Relaxed point defects in Si3N4 (P63/m)

Each is one defect in a periodic cell, named by the atoms that it adds and removes. Nearby atoms may have rearranged, and its site needn't be the most stable one. Unless it was free, the lattice is the bulk crystal's, which may come from another functional.

O in place of one N atom (N47OSi36, charge -1), loosely relaxed in r2SCAN:
84
Lattice="3.8028 -6.5866 5.8114 -7.6056 0 5.8114 -3.8028 -6.5866 -5.8114" pbc="T T T"
N -2.79 -8.744 -2.182
N -6.273 -6.398 -2.161
N -2.393 -4.592 -2.198
N -4.787 -4.43 -0.757
N -1.016 -11.154 -0.717
Si -3.59 -9.242 -0.725
N -5.18 -8.54 -0.725
N -8.974 -6.777 -0.726
N -1.419 -6.775 -0.732
Si -6.201 -5.427 -0.732
Si -1.588 -5.049 -0.74
N -1.394 -1.962 -0.732
Si -0.136 -11.972 0.723
N -7.611 -8.767 0.738
N -2.771 -8.743 0.725
O 0.025 -8.557 0.729
Si -6.023 -8.092 0.728
Si -9.002 -7.718 0.731
Si -1.38 -7.713 0.724
N -6.181 -6.368 0.729
N -2.417 -4.602 0.719
Si -4.004 -3.91 0.698
N -3.81 -2.194 0.71
Si -2.221 -1.494 0.722
Si -2.48 -12.019 2.198
Si -5.412 -11.637 2.194
N -1.008 -11.159 2.172
N -3.827 -10.948 2.188
Si -3.593 -9.243 2.176
N -5.185 -8.542 2.18
N -8.964 -6.781 2.194
N -1.433 -6.775 2.179
Si -6.2 -5.422 2.18
Si 1.385 -5.417 2.187
Si -1.592 -5.052 2.177
Si -9.137 -5.04 2.172
N -7.556 -4.362 2.194
N -4.799 -4.41 2.167
N -0.002 -4.376 2.18
Si 0.206 -2.657 2.174
Si -7.392 -2.645 2.183
N -1.387 -1.96 2.176
Si -0.21 -10.542 3.542
N -0.028 -8.806 3.582
N -2.797 -8.738 3.63
Si -6.026 -8.108 3.641
Si 1.559 -8.118 3.62
Si -8.98 -7.738 3.636
Si -1.384 -7.737 3.624
N -6.186 -6.374 3.635
N 1.315 -6.404 3.612
N -2.432 -4.604 3.629
Si -4.013 -3.903 3.627
N -3.812 -2.194 3.622
N -6.594 -2.143 3.64
Si -2.225 -1.515 3.633
Si -5.18 -1.134 3.639
N -6.206 -11.183 3.658
Si -7.819 -10.53 3.725
N -7.614 -8.794 3.687
Si -5.334 -11.625 5.098
N -3.754 -10.949 5.082
Si -3.59 -9.236 5.089
N -5.183 -8.543 5.092
N -1.427 -6.782 5.077
Si -6.215 -5.41 5.084
Si 1.316 -5.437 5.065
Si -1.61 -5.055 5.087
N -7.601 -4.376 5.082
N -4.814 -4.393 5.085
N -0.03 -4.362 5.074
Si -7.403 -2.653 5.089
N -6.127 -11.148 6.541
N -2.786 -8.733 6.541
Si -6.015 -8.077 6.538
Si -1.373 -7.722 6.538
N 1.224 -6.38 6.538
N -6.151 -6.342 6.536
N -2.44 -4.606 6.545
N -6.56 -2.213 6.538
Si -4.026 -3.895 6.564
N -5.185 -8.542 7.986
N -1.424 -6.777 7.995
N -4.81 -4.408 8.03

O in place of one N atom (N47OSi36, atomic moments summing to 0.5 μB), loosely relaxed in r2SCAN:
84
Lattice="3.8028 -6.5866 5.8114 -7.6056 0 5.8114 -3.8028 -6.5866 -5.8114" pbc="T T T"
N -2.783 -8.76 -2.177
N -6.26 -6.397 -2.157
N -2.398 -4.598 -2.191
N -4.796 -4.427 -0.75
N -1.019 -11.13 -0.736
Si -3.588 -9.249 -0.721
N -5.175 -8.546 -0.723
N -9.001 -6.786 -0.725
N -1.418 -6.778 -0.729
Si -6.206 -5.431 -0.721
Si -1.585 -5.053 -0.729
N -1.387 -1.955 -0.734
Si -0.212 -11.654 0.726
N -7.604 -8.774 0.737
N -2.761 -8.759 0.727
O 0.024 -8.573 0.728
Si -6.014 -8.098 0.73
Si -8.986 -7.733 0.731
Si -1.38 -7.715 0.728
N -6.188 -6.374 0.732
N -2.417 -4.597 0.723
Si -4.006 -3.911 0.707
N -3.811 -2.193 0.712
Si -2.221 -1.518 0.723
Si -2.493 -12.034 2.21
Si -5.412 -11.644 2.184
N -1.014 -11.137 2.192
N -3.825 -10.958 2.186
Si -3.591 -9.246 2.176
N -5.181 -8.549 2.182
N -8.994 -6.788 2.19
N -1.427 -6.779 2.182
Si -6.201 -5.426 2.181
Si 1.384 -5.419 2.178
Si -9.138 -5.056 2.19
Si -1.591 -5.055 2.179
N -7.567 -4.372 2.185
N -4.805 -4.408 2.168
N 0 -4.378 2.178
Si -7.397 -2.654 2.18
Si 0.209 -2.663 2.178
N -1.377 -1.952 2.178
N -6.212 -11.192 3.65
Si -0.199 -10.525 3.582
N -2.792 -8.751 3.632
N -0.022 -8.802 3.587
Si -6.021 -8.106 3.64
Si 1.567 -8.119 3.616
Si -8.986 -7.74 3.64
Si -1.385 -7.739 3.626
N -6.189 -6.376 3.634
N 1.335 -6.403 3.607
N -2.432 -4.605 3.63
Si -4.014 -3.905 3.628
N -3.808 -2.195 3.625
N -6.595 -2.15 3.632
Si -2.22 -1.521 3.637
Si -5.181 -1.145 3.633
Si -7.809 -10.512 3.686
N -7.613 -8.788 3.68
Si -5.339 -11.643 5.081
N -3.767 -10.959 5.088
Si -3.594 -9.242 5.088
N -5.19 -8.557 5.092
N -1.409 -6.784 5.08
Si -6.215 -5.413 5.081
Si 1.309 -5.449 5.051
Si -1.612 -5.06 5.085
N -7.6 -4.377 5.083
N -4.819 -4.39 5.085
N -0.025 -4.374 5.081
Si -7.401 -2.657 5.084
N -6.15 -11.186 6.542
N -2.79 -8.74 6.539
Si -6.015 -8.074 6.535
Si -1.382 -7.731 6.535
N 1.339 -6.376 6.536
N -6.154 -6.346 6.533
N -2.441 -4.613 6.542
N -6.583 -2.173 6.538
Si -4.023 -3.902 6.554
N -5.193 -8.558 7.98
N -1.407 -6.781 7.99
N -4.814 -4.403 8.021

O in place of one N atom (N47OSi36, charge -3), loosely relaxed in r2SCAN:
84
Lattice="3.8028 -6.5866 5.8114 -7.6056 0 5.8114 -3.8028 -6.5866 -5.8114" pbc="T T T"
O -3.531 -6.215 -5.082
N -2.762 -8.756 -2.197
N -6.229 -6.367 -2.171
N -2.429 -4.582 -1.972
N -0.963 -11.019 -0.755
N -9.066 -6.661 -0.767
Si -3.561 -9.247 -0.73
N -5.129 -8.511 -0.73
N -1.346 -6.844 -0.698
Si -6.275 -5.411 -0.717
N -4.857 -4.391 -0.706
N -1.366 -1.964 -0.725
Si -1.57 -5.128 -0.636
Si 0.279 -11.003 0.723
N 0.123 -8.922 0.732
N -7.546 -8.794 0.713
N -2.741 -8.776 0.717
Si -6.057 -8.1 0.725
Si -1.246 -7.891 0.716
Si -9.8 -7.162 0.733
N -6.195 -6.346 0.732
Si -4.013 -3.928 0.734
N -3.772 -2.212 0.726
Si -2.19 -1.493 0.731
N -2.441 -4.67 0.785
Si -5.364 -11.655 2.098
Si -2.37 -11.993 2.172
N -3.774 -10.965 2.151
N -0.962 -11.036 2.201
Si -3.565 -9.249 2.161
N -5.118 -8.492 2.172
N -1.341 -6.847 2.159
N -9.063 -6.665 2.23
Si -6.264 -5.411 2.178
Si 1.406 -5.431 2.175
Si -1.581 -5.128 2.194
N -4.839 -4.391 2.19
N -0.004 -4.413 2.185
N -7.616 -4.332 2.222
Si 0.202 -2.695 2.189
Si -7.356 -2.636 2.196
N -1.379 -1.968 2.196
Si -9.301 -4.891 2.299
N -6.223 -11.111 3.437
Si -7.818 -10.473 3.614
Si -0.208 -10.515 3.64
N -7.589 -8.751 3.614
N -2.751 -8.754 3.622
N 0.03 -8.795 3.644
Si -5.998 -8.092 3.611
Si 1.606 -8.101 3.632
Si -1.336 -7.763 3.621
Si -8.961 -7.708 3.589
N -6.198 -6.363 3.628
N 1.408 -6.383 3.626
N -2.433 -4.656 3.621
Si -4.011 -3.903 3.638
N -3.79 -2.186 3.632
N -6.56 -2.162 3.664
Si -2.203 -1.498 3.652
Si -5.158 -1.111 3.687
Si -5.508 -11.469 4.971
N -3.826 -10.92 5.069
Si -3.563 -9.228 5.078
N -5.124 -8.494 5.067
N -1.371 -6.809 5.07
Si -6.198 -5.433 5.091
Si 1.442 -5.404 5.082
Si -1.565 -5.082 5.061
N -7.593 -4.41 5.13
N -4.811 -4.412 5.078
N 0.02 -4.383 5.054
Si -7.399 -2.695 5.095
N -2.753 -8.741 6.54
Si -5.996 -8.128 6.534
Si -1.335 -7.74 6.541
N -6.178 -6.39 6.537
N 1.341 -6.373 6.533
N -2.421 -4.677 6.476
Si -3.986 -3.833 6.528
N -6.632 -2.188 6.548
N -5.123 -8.508 8.001
N -1.383 -6.799 7.991
N -4.83 -4.397 7.964

O in place of one N atom (N47OSi36, charge -2, atomic moments summing to 0.4 μB), loosely relaxed in r2SCAN:
84
Lattice="3.8028 -6.5866 5.8114 -7.6056 0 5.8114 -3.8028 -6.5866 -5.8114" pbc="T T T"
N -2.796 -8.757 -2.175
N -6.211 -6.366 -2.197
N -2.428 -4.762 -2.107
N -1.073 -10.956 -0.757
N -4.835 -4.401 -0.774
Si -3.601 -9.257 -0.724
N -5.181 -8.536 -0.734
N -9.011 -6.832 -0.744
N -1.398 -6.814 -0.717
Si -6.275 -5.397 -0.744
Si -1.586 -5.107 -0.709
N -1.349 -1.943 -0.734
Si 0.001 -10.512 0.647
N -0.02 -8.733 0.64
N -7.595 -8.788 0.71
N -2.809 -8.745 0.727
Si -6.016 -8.089 0.724
Si -1.385 -7.755 0.716
Si -8.98 -7.734 0.723
N -6.206 -6.364 0.717
N -2.427 -4.633 0.737
Si -4.014 -3.928 0.682
N -3.787 -2.209 0.7
Si -2.207 -1.51 0.71
Si -2.394 -12.003 2.149
N -0.965 -11.055 2.097
Si -9.177 -5.032 2.107
Si -5.39 -11.677 2.18
N -3.797 -10.979 2.163
Si -3.596 -9.265 2.177
N -5.178 -8.547 2.18
N -9.009 -6.809 2.185
N -1.416 -6.804 2.178
Si -6.227 -5.412 2.175
Si 1.376 -5.423 2.171
Si -1.594 -5.082 2.182
N -7.572 -4.351 2.219
N -4.804 -4.418 2.157
N -0.013 -4.383 2.186
Si 0.211 -2.669 2.18
Si -7.377 -2.637 2.184
N -1.369 -1.949 2.169
Si -0.128 -10.544 3.548
N -6.255 -11.26 3.581
Si -7.807 -10.521 3.628
N -7.6 -8.793 3.606
N -2.776 -8.775 3.626
N 0.043 -8.793 3.603
Si -6.02 -8.106 3.642
Si 1.622 -8.057 3.623
Si -1.355 -7.772 3.619
Si -8.983 -7.748 3.635
N -6.194 -6.376 3.626
N 1.351 -6.35 3.639
N -2.433 -4.632 3.63
Si -4.009 -3.912 3.613
N -6.545 -2.203 3.642
N -3.784 -2.202 3.606
Si -2.208 -1.496 3.622
Si -5.168 -1.16 3.626
N -3.871 -10.97 5.09
Si -3.604 -9.28 5.083
N -5.165 -8.525 5.094
N -1.402 -6.807 5.068
Si -6.229 -5.431 5.085
Si 1.368 -5.396 5.079
Si -1.601 -5.084 5.081
N -7.607 -4.392 5.106
N -4.817 -4.412 5.068
N -0.031 -4.379 5.092
Si -7.382 -2.681 5.083
Si -5.567 -11.676 5.229
N -2.758 -8.781 6.523
Si -1.368 -7.758 6.52
N -6.215 -6.364 6.532
N 1.385 -6.381 6.514
N -2.435 -4.642 6.526
Si -4.01 -3.916 6.53
N -6.581 -2.184 6.542
Si -6.018 -8.116 6.569
O -6.242 -10.284 7.438
N -5.03 -8.292 8.019
N -1.39 -6.816 7.97
N -4.836 -4.4 7.97

O in place of one N atom (N95OSi72, charge +1), relaxed in r2SCAN:
168
Lattice="0 13.1733 0 11.4084 6.5866 0 -3.8028 6.5866 -11.6229" pbc="T T T"
N -2.423 8.588 -10.898
N 1.007 11.009 -10.898
N 3.803 10.978 -10.898
Si -2.147 11.684 -10.898
Si 5.396 11.652 -10.897
Si 2.422 12.019 -10.897
N -2.422 13.367 -10.897
N 5.228 13.383 -10.898
N 1.375 15.144 -10.898
Si -0.209 15.848 -10.898
Si 7.39 15.777 -10.897
N -2.783 17.584 -10.898
N 0 17.564 -10.897
N 4.846 17.565 -10.897
O 7.607 17.564 -10.897
Si 1.592 18.241 -10.898
Si -1.382 18.604 -10.898
Si 6.165 18.645 -10.897
N 1.409 19.964 -10.898
N 5.174 21.715 -10.898
Si 3.591 22.435 -10.897
N -1.418 6.385 -9.448
Si -1.584 8.106 -9.436
N 0.002 8.781 -9.449
N 2.782 8.765 -9.445
Si 0.214 10.493 -9.445
N -1.394 11.192 -9.447
N 6.23 11.2 -9.446
N 2.397 12.968 -9.446
Si -2.424 14.334 -9.436
Si 5.177 14.328 -9.445
Si 2.206 14.691 -9.445
N -1.017 15.339 -9.448
N 3.801 15.368 -9.449
N 6.587 15.371 -9.447
Si 4.01 17.079 -9.436
N 2.437 17.795 -9.448
N 6.215 19.543 -9.447
Si 1.386 20.912 -9.445
Si 6.018 21.286 -9.445
N 7.606 21.957 -9.448
Si 7.817 23.677 -9.445
Si -1.383 5.431 -7.993
N -2.426 8.556 -7.991
Si 3.593 9.261 -7.992
N 1.008 11.006 -7.997
N 3.803 10.978 -7.993
Si -2.213 11.661 -7.981
Si 5.395 11.654 -7.992
Si 2.421 12.018 -7.992
N -2.393 13.38 -7.991
N 5.225 13.384 -7.997
N 1.376 15.144 -7.993
Si -0.209 15.846 -7.993
Si 7.404 15.847 -7.981
N 0 17.564 -7.997
N 4.82 17.583 -7.991
N 7.606 17.565 -8.031
Si 1.593 18.242 -7.993
Si 6.22 18.598 -7.981
N 1.409 19.965 -7.993
N 5.176 21.717 -7.997
N 8.625 24.17 -7.994
N -1.41 6.379 -6.54
Si 1.384 7.742 -6.541
Si -1.589 8.103 -6.534
N 0 8.783 -6.542
N 2.785 8.764 -6.54
Si 0.208 10.499 -6.54
Si 7.815 10.5 -6.541
N -1.381 11.201 -6.539
N 6.23 11.202 -6.541
N 2.395 12.967 -6.541
Si 5.186 14.33 -6.539
Si 2.211 14.691 -6.541
N -1.017 15.349 -6.54
N 3.804 15.368 -6.542
N 6.589 15.355 -6.539
Si 4.01 17.084 -6.534
N 2.427 17.791 -6.54
N 6.201 19.55 -6.539
Si 8.988 20.919 -6.534
Si 6.015 21.277 -6.539
N 7.605 21.955 -6.542
N 0 4.391 -5.077
Si 1.591 5.07 -5.089
Si -1.383 5.429 -5.089
N 1.41 6.794 -5.088
N 5.179 8.553 -5.089
Si 3.595 9.261 -5.087
N 1.015 10.999 -5.089
N 3.803 10.978 -5.085
N 8.623 10.997 -5.088
Si 5.394 11.655 -5.087
Si 2.421 12.016 -5.087
N 5.215 13.381 -5.089
N 1.376 15.142 -5.088
N 8.982 15.139 -5.083
Si -0.206 15.847 -5.089
Si 7.399 15.847 -5.082
N 4.818 17.585 -5.083
N 7.606 17.565 -5.095
Si 9.197 18.243 -5.082
Si 6.222 18.602 -5.082
N 9.018 19.969 -5.082
N -1.017 2.181 -3.632
N 2.423 4.615 -3.632
N 6.199 6.38 -3.632
Si 1.384 7.745 -3.638
Si 6.013 8.104 -3.634
N 0.001 8.783 -3.631
N 2.786 8.762 -3.633
N 7.605 8.782 -3.631
Si 0.21 10.501 -3.635
Si 7.812 10.499 -3.639
N 6.231 11.204 -3.633
N 2.393 12.966 -3.633
N 10.003 12.963 -3.632
Si 5.187 14.328 -3.634
Si 2.213 14.689 -3.639
Si 9.82 14.69 -3.631
N 3.804 15.368 -3.631
N 6.588 15.351 -3.632
Si 4.01 17.084 -3.631
N 10.032 17.788 -3.632
Si 8.988 20.919 -3.631
Si -0.202 2.674 -2.19
Si 1.589 5.074 -2.19
Si 6.223 5.431 -2.18
N 1.409 6.793 -2.181
N 5.178 8.557 -2.181
Si 3.594 9.26 -2.181
N 1.019 10.997 -2.181
N 3.803 10.978 -2.172
N 8.624 10.996 -2.181
Si 5.396 11.655 -2.181
Si 2.421 12.018 -2.181
Si 10.022 12.012 -2.19
N 5.213 13.379 -2.181
N 1.377 15.143 -2.181
N 8.979 15.131 -2.175
Si 7.396 15.847 -2.179
N 4.811 17.592 -2.175
N 7.606 17.564 -2.181
Si 9.198 18.241 -2.18
N 9.028 19.971 -2.175
N 0 4.391 -2.14
Si 4.017 3.905 -0.727
N 2.409 4.604 -0.725
N 6.2 6.381 -0.727
Si 1.379 7.748 -0.736
Si 8.98 7.742 -0.727
Si 6.009 8.104 -0.728
N 0.001 8.784 -0.725
N 2.786 8.752 -0.725
N 7.604 8.781 -0.725
N 10.389 8.785 -0.725
Si 0.212 10.504 -0.729
Si 7.812 10.492 -0.736
N 6.24 11.209 -0.725
N 2.384 12.972 -0.725
N 10.019 12.957 -0.725
Si 5.189 14.325 -0.728
Si 2.218 14.692 -0.736
Si 9.821 14.699 -0.727
N 3.805 15.367 -0.725
N 6.586 15.352 -0.726
N 10.033 17.787 -0.727

O in place of one N atom (N47OSi36, atomic moments summing to 0.5 μB), relaxed in HSE06:
84
Lattice="3.8028 -6.5866 5.8114 -7.6056 0 5.8114 -3.8028 -6.5866 -5.8114" pbc="T T T"
N -2.783 -8.76 -2.176
N -6.257 -6.401 -2.156
N -2.403 -4.6 -2.195
N -1.015 -11.133 -0.73
Si -3.587 -9.249 -0.72
N -5.175 -8.545 -0.717
N -9 -6.787 -0.729
N -1.422 -6.779 -0.727
Si -6.206 -5.429 -0.723
Si -1.587 -5.053 -0.734
N -4.795 -4.426 -0.745
N -1.386 -1.956 -0.734
Si -0.206 -11.672 0.725
N -7.609 -8.772 0.738
N -2.76 -8.758 0.729
O 0.027 -8.575 0.729
Si -6.018 -8.098 0.733
Si -8.988 -7.728 0.73
Si -1.374 -7.717 0.728
N -6.187 -6.373 0.73
N -2.418 -4.599 0.72
Si -4.006 -3.909 0.711
N -3.808 -2.191 0.712
Si -2.218 -1.516 0.723
Si -2.491 -12.036 2.212
Si -5.412 -11.641 2.184
N -1.01 -11.138 2.183
N -3.824 -10.959 2.186
Si -3.591 -9.246 2.178
N -5.18 -8.547 2.184
N -8.993 -6.792 2.194
N -1.429 -6.779 2.181
Si -6.203 -5.427 2.181
Si 1.384 -5.414 2.177
Si -9.141 -5.061 2.187
Si -1.591 -5.054 2.177
N -7.571 -4.373 2.184
N -4.806 -4.409 2.171
N -0.001 -4.377 2.178
Si -7.397 -2.654 2.175
Si 0.209 -2.662 2.178
N -1.378 -1.952 2.18
Si -0.205 -10.528 3.583
N -0.022 -8.806 3.586
N -2.791 -8.75 3.633
Si -6.022 -8.103 3.64
Si 1.565 -8.12 3.618
Si -8.984 -7.743 3.643
Si -1.382 -7.738 3.625
N -6.189 -6.373 3.636
N 1.339 -6.402 3.604
N -2.43 -4.607 3.629
Si -4.012 -3.904 3.628
N -6.597 -2.15 3.629
N -3.808 -2.195 3.624
Si -2.219 -1.526 3.641
Si -5.181 -1.147 3.631
N -6.216 -11.195 3.65
Si -7.813 -10.513 3.686
N -7.61 -8.791 3.684
Si -5.341 -11.645 5.082
N -3.769 -10.96 5.087
Si -3.596 -9.244 5.087
N -5.191 -8.554 5.095
N -1.41 -6.784 5.079
Si 1.31 -5.453 5.051
Si -6.217 -5.409 5.083
Si -1.61 -5.058 5.085
N -7.603 -4.374 5.08
N -4.819 -4.389 5.083
N -0.022 -4.374 5.082
Si -7.398 -2.656 5.084
N -6.153 -11.188 6.541
N -2.789 -8.737 6.536
Si -6.017 -8.069 6.537
Si -1.379 -7.729 6.536
N 1.334 -6.375 6.538
N -6.148 -6.341 6.533
N -2.442 -4.614 6.54
N -6.582 -2.171 6.538
Si -4.023 -3.9 6.552
N -5.193 -8.555 7.981
N -1.408 -6.779 7.991
N -4.813 -4.401 8.019

O in place of one N atom (N47OSi36, charge -1), loosely relaxed in HSE06:
84
Lattice="3.8028 -6.5866 5.8114 -7.6056 0 5.8114 -3.8028 -6.5866 -5.8114" pbc="T T T"
N -2.789 -8.745 -2.179
N -6.271 -6.398 -2.16
N -2.397 -4.594 -2.204
N -4.787 -4.43 -0.757
N -1.005 -11.158 -0.703
Si -3.589 -9.247 -0.724
N -5.179 -8.541 -0.721
N -8.975 -6.778 -0.731
N -1.422 -6.775 -0.729
Si -6.202 -5.425 -0.733
Si -1.589 -5.048 -0.744
N -1.395 -1.961 -0.734
Si -0.131 -12.012 0.727
N -7.616 -8.762 0.739
N -2.769 -8.743 0.726
O 0.027 -8.555 0.73
Si -6.024 -8.093 0.731
Si -9.006 -7.711 0.731
Si -1.376 -7.713 0.726
N -6.182 -6.367 0.728
N -2.416 -4.601 0.716
Si -4.004 -3.908 0.698
N -3.806 -2.193 0.71
Si -2.218 -1.489 0.722
Si -2.476 -12.021 2.199
Si -5.414 -11.634 2.191
N -1.001 -11.161 2.16
N -3.827 -10.952 2.189
Si -3.592 -9.246 2.176
N -5.183 -8.542 2.183
N -8.963 -6.783 2.199
N -1.435 -6.774 2.18
Si -6.202 -5.422 2.181
Si 1.389 -5.411 2.187
Si -9.142 -5.044 2.165
Si -1.589 -5.049 2.175
N -7.561 -4.365 2.193
N -4.8 -4.41 2.165
N 0 -4.372 2.18
Si 0.207 -2.654 2.175
Si -7.395 -2.647 2.178
N -1.388 -1.959 2.178
Si -0.216 -10.545 3.539
N -0.028 -8.811 3.58
N -2.797 -8.739 3.631
Si -6.027 -8.106 3.642
Si 1.555 -8.117 3.62
Si -8.977 -7.74 3.64
Si -1.381 -7.738 3.622
N -6.187 -6.371 3.637
N 1.316 -6.402 3.608
N -2.431 -4.604 3.628
Si -4.013 -3.903 3.625
N -3.811 -2.195 3.621
N -6.596 -2.144 3.634
Si -2.223 -1.517 3.636
Si -5.18 -1.137 3.636
N -6.209 -11.187 3.659
Si -7.823 -10.533 3.732
N -7.612 -8.798 3.693
Si -5.342 -11.627 5.105
N -3.76 -10.952 5.081
Si -3.591 -9.238 5.089
N -5.184 -8.541 5.094
N -1.426 -6.781 5.075
Si -6.215 -5.405 5.086
Si 1.326 -5.438 5.063
Si -1.609 -5.053 5.087
N -7.603 -4.371 5.078
N -4.814 -4.388 5.084
N -0.025 -4.367 5.075
Si -7.402 -2.649 5.088
N -6.139 -11.147 6.542
N -2.783 -8.73 6.538
Si -6.018 -8.07 6.539
Si -1.368 -7.72 6.536
N 1.221 -6.377 6.538
N -6.145 -6.336 6.537
N -2.445 -4.606 6.543
N -6.562 -2.208 6.538
Si -4.029 -3.891 6.564
N -5.187 -8.54 7.986
N -1.426 -6.776 7.995
N -4.806 -4.403 8.032

S in place of one N atom (N47SSi36, charge -1), loosely relaxed in r2SCAN:
84
Lattice="3.8028 -6.5866 5.8114 -7.6056 0 5.8114 -3.8028 -6.5866 -5.8114" pbc="T T T"
N -2.795 -8.74 -2.17
N -6.299 -6.405 -2.156
N -2.378 -4.548 -2.216
Si -1.592 -5.002 -0.751
N -4.779 -4.442 -0.756
N -0.993 -11.245 -0.734
Si -3.633 -9.237 -0.734
N -5.218 -8.551 -0.737
N -8.966 -6.785 -0.732
N -1.48 -6.725 -0.75
Si -6.196 -5.435 -0.732
N -1.377 -1.941 -0.734
Si -0.126 -12.079 0.728
S -0.05 -8.991 0.735
N -7.618 -8.767 0.731
N -2.907 -8.671 0.721
Si -6.032 -8.098 0.731
Si -8.999 -7.713 0.735
Si -1.552 -7.61 0.724
N -6.179 -6.373 0.73
N -2.41 -4.567 0.717
Si -4.008 -3.9 0.698
N -3.802 -2.189 0.713
Si -2.214 -1.489 0.719
Si -2.488 -12.031 2.202
Si -5.413 -11.632 2.193
N -0.986 -11.239 2.188
N -3.826 -10.949 2.183
Si -3.624 -9.24 2.181
N -5.21 -8.548 2.194
N -8.957 -6.787 2.206
N -1.495 -6.725 2.197
Si -6.195 -5.428 2.179
Si 1.377 -5.396 2.195
Si -9.123 -5.05 2.173
Si -1.599 -5.005 2.187
N -7.547 -4.364 2.192
N -4.793 -4.418 2.165
N -0.004 -4.355 2.184
Si -7.346 -2.653 2.19
Si 0.209 -2.639 2.178
N -1.386 -1.951 2.175
Si -0.211 -10.544 3.542
N -2.76 -8.764 3.605
N -0.013 -8.803 3.633
Si 1.573 -8.109 3.619
Si -8.98 -7.738 3.647
Si -1.37 -7.728 3.616
N -6.201 -6.367 3.641
N 1.27 -6.403 3.598
N -2.431 -4.569 3.642
Si -4.018 -3.895 3.626
N -3.817 -2.194 3.601
Si -2.239 -1.517 3.625
Si -5.17 -1.133 3.635
N -6.193 -11.175 3.663
Si -7.816 -10.544 3.729
N -7.614 -8.798 3.659
Si -6.028 -8.101 3.651
N -6.559 -2.162 3.65
Si -5.321 -11.639 5.096
N -3.745 -10.953 5.08
Si -3.542 -9.246 5.074
N -5.09 -8.478 5.07
N -1.437 -6.775 5.073
Si -6.219 -5.387 5.076
Si 1.305 -5.448 5.059
Si -1.617 -5.048 5.091
N -7.6 -4.355 5.081
N -4.812 -4.387 5.082
N -0.031 -4.361 5.078
Si -7.389 -2.637 5.094
N -6.116 -11.226 6.54
N -2.748 -8.754 6.537
Si -5.861 -7.993 6.54
Si -1.359 -7.714 6.534
N 1.208 -6.382 6.537
N -6.147 -6.301 6.535
N -2.445 -4.601 6.549
N -6.551 -2.21 6.546
Si -4.031 -3.892 6.565
N -5.089 -8.47 8.01
N -1.429 -6.772 7.993
N -4.806 -4.408 8.034

S in place of one N atom (N47SSi36, atomic moments summing to 0.5 μB), loosely relaxed in r2SCAN:
84
Lattice="3.8028 -6.5866 5.8114 -7.6056 0 5.8114 -3.8028 -6.5866 -5.8114" pbc="T T T"
N -2.781 -8.802 -2.157
N -6.206 -6.417 -2.166
N -2.382 -4.505 -2.216
Si -1.403 -7.746 -2.121
N -1.606 -6.698 -0.758
Si -1.57 -4.978 -0.763
N -0.999 -11.119 -0.745
Si -3.63 -9.329 -0.737
N -5.192 -8.587 -0.733
N -8.992 -6.816 -0.728
Si -6.198 -5.464 -0.723
N -4.79 -4.445 -0.733
N -1.355 -1.973 -0.735
Si -0.195 -10.725 0.728
N -7.596 -8.789 0.731
N -2.887 -8.819 0.726
S -0.107 -8.687 0.735
Si -6.004 -8.127 0.732
Si -8.967 -7.743 0.745
Si -2.448 -7.134 0.725
N -6.188 -6.404 0.733
N -2.378 -4.542 0.726
Si -4.004 -3.917 0.72
N -3.793 -2.205 0.715
Si -2.199 -1.548 0.721
Si -2.435 -12.076 2.188
Si -5.407 -11.684 2.18
N -0.995 -11.125 2.201
N -3.81 -11.036 2.182
Si -3.626 -9.333 2.19
N -5.193 -8.591 2.199
N -9.009 -6.81 2.214
N -1.613 -6.706 2.213
Si -6.196 -5.454 2.18
Si 1.413 -5.419 2.183
Si -9.162 -5.084 2.188
Si -1.573 -4.987 2.216
N -7.572 -4.412 2.18
N -4.792 -4.434 2.176
N 0.032 -4.387 2.182
Si -7.337 -2.703 2.187
Si 0.234 -2.67 2.184
N -1.359 -1.983 2.178
N -6.212 -11.206 3.64
Si -7.803 -10.505 3.649
Si -0.206 -10.496 3.617
N -2.75 -8.842 3.6
N -0.006 -8.776 3.636
Si -6.01 -8.115 3.648
Si 1.6 -8.128 3.618
Si -1.407 -7.745 3.58
N -6.188 -6.387 3.644
N 1.378 -6.407 3.605
Si -4.003 -3.896 3.629
N -6.545 -2.202 3.641
N -3.798 -2.194 3.602
Si -2.209 -1.546 3.629
Si -5.167 -1.163 3.627
N -7.607 -8.782 3.655
N -2.401 -4.528 3.661
Si -5.358 -11.686 5.073
N -3.774 -11.008 5.084
Si -3.536 -9.302 5.069
N -5.082 -8.533 5.061
N -1.448 -6.813 5.062
Si 1.365 -5.487 5.073
Si -6.188 -5.412 5.078
Si -1.61 -5.089 5.09
N -7.57 -4.38 5.083
N -4.801 -4.389 5.076
N -0.007 -4.446 5.086
Si -7.367 -2.662 5.088
N -6.187 -11.293 6.532
N -2.743 -8.81 6.531
Si -5.796 -8.017 6.536
Si -1.371 -7.755 6.518
N 1.391 -6.418 6.535
N -6.071 -6.322 6.533
N -2.431 -4.633 6.546
Si -4.004 -3.912 6.542
N -6.571 -2.168 6.546
N -5.078 -8.522 8.011
N -1.423 -6.815 7.98
N -4.802 -4.395 8.007
